Relaxed structures from a DFT study of interstitial O in amorphous In-Ga-Zn oxide (In:Ga:Zn = 5:1:6)

They can include metastable forms and reference structures, such as a clean host or a free molecule. Learned potentials proposed many of the starting structures, and made any amorphous part.

A periodic cell (Ga6In30O91Zn36, charge -2), relaxed in r2SCAN:
163
Lattice="12.6607 0 0 0 12.6607 0 0 0 12.6607" pbc="T T T"
O 10.073 3.689 0.132
O 7.741 0.258 0.171
Zn 2.639 2.11 0.202
Zn 0.202 6.868 0.212
O 5.678 7.051 0.249
O 2.18 11.933 0.205
In 3.814 6.032 0.516
In 2.507 9.709 0.522
O 2.906 4.129 0.552
Zn 5.668 2.419 0.732
O 7.018 3.75 0.695
O 11.083 7.898 0.674
In 6.171 11.531 0.788
O 6.904 9.552 0.92
In 11.701 0.105 1.36
O 3.219 7.806 1.403
In 6.765 5.689 1.455
O 4.408 10.45 1.516
O 8.548 6.883 1.609
Zn 5.118 8.57 1.584
O 11.68 10.579 1.582
Zn 9.647 10.662 1.612
O 11.922 2.254 1.714
Ga 10.295 3.178 1.891
Zn 8.175 0.818 1.971
O 2.431 1.78 2.117
O 0.541 6.503 2.087
Zn 2.419 12.441 2.065
O 4.755 5.226 2.292
Zn 7.686 8.473 2.362
O 9.89 12.525 2.369
Zn 11.551 7.705 2.536
O 1.943 9.938 2.515
O 5.445 2.538 2.645
O 6.481 12.561 2.646
O 8.849 2.435 2.695
In 3.424 3.602 2.783
O 0.492 12.516 2.86
O 10.769 4.565 3.021
Zn 0.023 4.943 3.029
In 2.045 7.768 3.16
O 5.969 7.784 3.184
O 8.612 9.972 3.157
Zn 7.252 3.305 3.319
Zn 9.358 5.902 3.317
O 7.487 5.227 3.407
In 0.146 10.415 3.39
In 0.615 1.899 3.462
Zn 4.04 10.39 3.464
O 1.466 3.817 3.705
O 3.496 12.277 3.732
Zn 4.78 6.36 3.892
In 5.076 0.98 3.99
O 10.316 7.465 4.049
O 0.15 8.314 3.969
Zn 7.361 11.318 3.954
O 2.867 6.005 4.138
O 3.571 8.713 4.42
In 10.327 0.122 4.475
O 11.035 10.741 4.519
O 11.401 1.953 4.627
O 5.761 10.546 4.683
O 8.311 0.146 4.789
O 3.949 2.727 4.827
Zn 10.664 3.784 5.042
Zn 5.795 8.641 4.999
In 9.484 9.202 4.988
O 7.033 2.8 5.202
O 12.453 5.182 5.153
Zn 7.606 6.105 5.231
Zn 2.281 12.073 5.247
Ga 1.69 5.267 5.326
O 1.226 1.032 5.369
O 1.14 10.463 5.383
O 9.312 5.195 5.492
O 7.654 8.058 5.53
O 5.622 5.695 5.635
In 11.958 7.127 5.613
Zn 5.411 3.709 5.686
Ga 7.543 1.259 6.018
O 5.764 0.523 6.071
Zn 2.508 2.269 6.109
In 2.608 9.001 6.244
O 1.415 7.087 6.323
O 8.768 10.488 6.51
In 12.036 10.672 6.454
Zn 5.388 11.256 6.459
Zn 12.216 1.38 6.55
O 11.136 8.762 6.581
O 3.412 11.047 6.576
O 11 12.499 6.58
O 1.982 4.088 6.725
O 4.908 8.292 6.874
O 10.839 3.21 7.042
Ga 5.11 6.511 7.216
Zn 7.616 9.122 7.302
Zn 9.628 5.064 7.364
O 8.476 1.134 7.581
O 3.092 1.222 7.643
O 5.234 3.462 7.637
Zn 4.982 1.435 7.696
O 11.274 6.018 7.825
In 12.618 3.995 7.868
In 9.307 11.887 7.94
O 6.303 10.421 8.017
O 0.454 2.006 8.152
Zn 3.348 4.157 8.203
O 3.623 6.094 8.237
O 8.653 7.795 8.246
O 0.468 11.162 8.207
Zn 1.693 6.871 8.288
In 2.458 11.973 8.254
O 2.547 8.857 8.412
O 8.442 4.075 8.521
O 6.252 5.915 8.601
In 10.729 8.098 8.581
In 9.824 2.388 8.796
Ga 6.625 4.047 8.756
In 4.556 9.358 8.853
O 10.496 10.175 9.088
O 1.107 5.139 9.216
O 0.149 7.78 9.286
O 4.179 11.368 9.268
O 10.652 0.241 9.402
O 5.839 1.164 9.351
Zn 1.847 1.878 9.472
Ga 11.814 11.479 9.492
In 6.243 11.877 9.711
In 7.651 6.984 9.826
O 3.232 3.233 9.887
O 11.313 3.692 9.861
O 8.287 11.624 9.881
Zn 4.546 6.462 10.01
In 11.884 5.803 10.073
O 5.637 8.076 10.107
O 2.062 0.081 10.191
In 1.301 9.169 10.277
O 6.276 3.742 10.514
O 10.419 7.163 10.499
Zn 4.905 2.334 10.588
Zn 9.153 9.998 10.622
O 9.028 2.053 10.706
O 12.643 10.794 10.974
In 1.978 4.437 11.177
O 3.159 6.163 11.208
O 8.145 8.525 11.227
O 3.091 9.697 11.158
Zn 3.565 11.655 11.209
In 9.37 0.131 11.411
O 8.156 5.754 11.429
O 5.566 11.043 11.521
O 1.146 2.43 11.557
In 8.164 3.688 11.618
Zn 0.778 12.586 11.623
In 11.762 2.915 11.824
Zn 6.277 8.892 11.828
O 0.087 5.192 11.914
O 11.565 0.691 12.029
O 4.437 1.53 12.299
O 0.818 8.608 12.313
O 9.897 10.814 12.267
In 9.398 7.179 12.361
Zn 11.761 9.699 12.508

A periodic cell (Ga6In30O91Zn36, charge -2), relaxed in HSE06:
163
Lattice="12.6607 0 0 0 12.6607 0 0 0 12.6607" pbc="T T T"
O 10.085 3.659 0.123
O 7.777 0.169 0.184
Zn 2.646 2.131 0.207
Zn 0.159 6.875 0.211
O 5.636 7.008 0.244
O 2.188 11.913 0.211
In 2.487 9.699 0.544
O 7.004 3.817 0.646
O 2.88 4.141 0.571
In 3.774 6.026 0.564
O 11.04 7.907 0.689
Zn 5.656 2.493 0.76
In 6.174 11.503 0.795
O 6.871 9.524 0.919
In 11.699 0.116 1.375
O 3.207 7.807 1.431
In 6.729 5.697 1.499
O 4.403 10.441 1.517
O 8.52 6.863 1.573
Zn 5.108 8.555 1.581
O 11.69 10.601 1.571
Zn 9.663 10.671 1.599
O 11.919 2.241 1.737
Ga 10.3 3.172 1.885
Zn 8.178 0.795 1.97
O 2.436 1.781 2.126
O 0.526 6.515 2.088
Zn 2.417 12.441 2.069
O 4.724 5.206 2.32
Zn 7.684 8.46 2.348
O 9.902 12.523 2.384
Zn 11.541 7.708 2.527
O 1.933 9.944 2.524
O 8.825 2.442 2.636
O 6.466 12.553 2.636
O 5.466 2.546 2.674
In 3.408 3.584 2.809
O 0.494 12.521 2.862
O 10.772 4.556 3.013
Zn 0.03 4.946 3.02
O 8.615 9.961 3.142
In 2.028 7.779 3.169
O 5.959 7.763 3.183
Zn 9.361 5.89 3.317
Zn 7.28 3.305 3.366
O 7.494 5.231 3.419
In 0.141 10.431 3.38
In 0.606 1.893 3.474
Zn 4.043 10.384 3.466
O 1.452 3.803 3.716
O 3.501 12.275 3.742
Zn 4.737 6.359 3.911
Zn 7.367 11.32 3.942
In 5.067 0.978 3.977
O 10.311 7.468 4.043
O 0.141 8.337 3.952
O 2.819 6.017 4.139
O 3.547 8.713 4.432
In 10.328 0.11 4.489
O 11.042 10.739 4.517
O 11.39 1.937 4.623
O 5.771 10.533 4.672
O 8.314 0.164 4.766
O 3.946 2.717 4.828
Zn 5.825 8.633 4.993
In 9.488 9.202 4.97
Zn 10.692 3.789 5.05
O 12.446 5.218 5.144
O 7.06 2.821 5.245
Zn 2.272 12.076 5.247
Ga 1.671 5.273 5.343
Zn 7.601 6.086 5.256
O 1.226 1.043 5.373
O 1.131 10.464 5.381
O 9.322 5.186 5.502
O 7.68 8.05 5.533
O 5.59 5.692 5.625
In 11.972 7.161 5.568
Zn 5.408 3.701 5.692
O 5.769 0.539 6.047
Ga 7.553 1.255 6.014
Zn 2.499 2.279 6.132
In 2.587 9.014 6.238
O 1.407 7.101 6.32
Zn 5.38 11.278 6.423
O 8.789 10.502 6.473
In 12.036 10.663 6.451
Zn 12.218 1.373 6.564
O 11.15 8.751 6.576
O 3.407 11.044 6.586
O 11.007 12.483 6.577
O 1.988 4.11 6.744
O 4.94 8.275 6.855
O 10.888 3.181 7.057
Ga 5.147 6.502 7.235
Zn 7.646 9.145 7.283
Zn 9.652 5.013 7.368
O 8.488 1.096 7.57
O 3.108 1.21 7.643
O 5.234 3.469 7.646
Zn 4.994 1.444 7.696
In 12.623 3.956 7.945
O 11.238 6.003 7.916
In 9.318 11.867 7.936
O 6.313 10.452 7.984
O 0.495 1.988 8.163
Zn 3.363 4.176 8.231
O 0.48 11.203 8.174
O 3.68 6.109 8.302
Zn 1.675 6.871 8.273
O 8.674 7.911 8.333
In 2.472 11.979 8.267
O 6.442 5.914 8.42
O 2.576 8.844 8.399
O 8.469 3.98 8.478
In 10.753 8.103 8.587
Ga 6.661 4.063 8.721
In 4.587 9.37 8.742
In 9.82 2.345 8.805
O 10.514 10.193 9.047
O 1.093 5.153 9.229
O 0.176 7.804 9.258
O 4.179 11.328 9.275
O 10.653 0.235 9.399
O 5.811 1.134 9.363
Zn 1.871 1.875 9.51
Ga 11.83 11.48 9.464
In 6.24 11.864 9.711
In 7.602 6.999 9.799
O 3.22 3.264 9.918
O 11.318 3.671 9.862
O 8.282 11.605 9.866
In 11.853 5.808 10.08
Zn 4.318 6.668 10.099
O 5.604 8.07 10.058
O 2.083 0.071 10.201
In 1.304 9.143 10.304
O 6.317 3.75 10.472
Zn 4.926 2.366 10.585
O 10.537 7.292 10.568
Zn 9.153 9.963 10.586
O 9.043 2.033 10.73
O 12.656 10.783 10.936
In 1.934 4.444 11.203
O 8.108 8.511 11.218
O 3.076 9.654 11.197
Zn 3.56 11.597 11.207
O 8.285 5.737 11.29
O 3.011 6.221 11.302
In 9.368 0.097 11.4
O 5.581 11.024 11.52
O 1.133 2.446 11.567
In 8.177 3.698 11.6
Zn 0.787 12.541 11.625
In 11.745 2.881 11.804
Zn 6.256 8.924 11.8
O 0.049 5.2 11.907
O 11.58 0.67 12.044
O 9.905 10.783 12.233
O 4.454 1.598 12.308
In 9.382 7.184 12.335
O 0.794 8.62 12.331
Zn 11.738 9.695 12.495
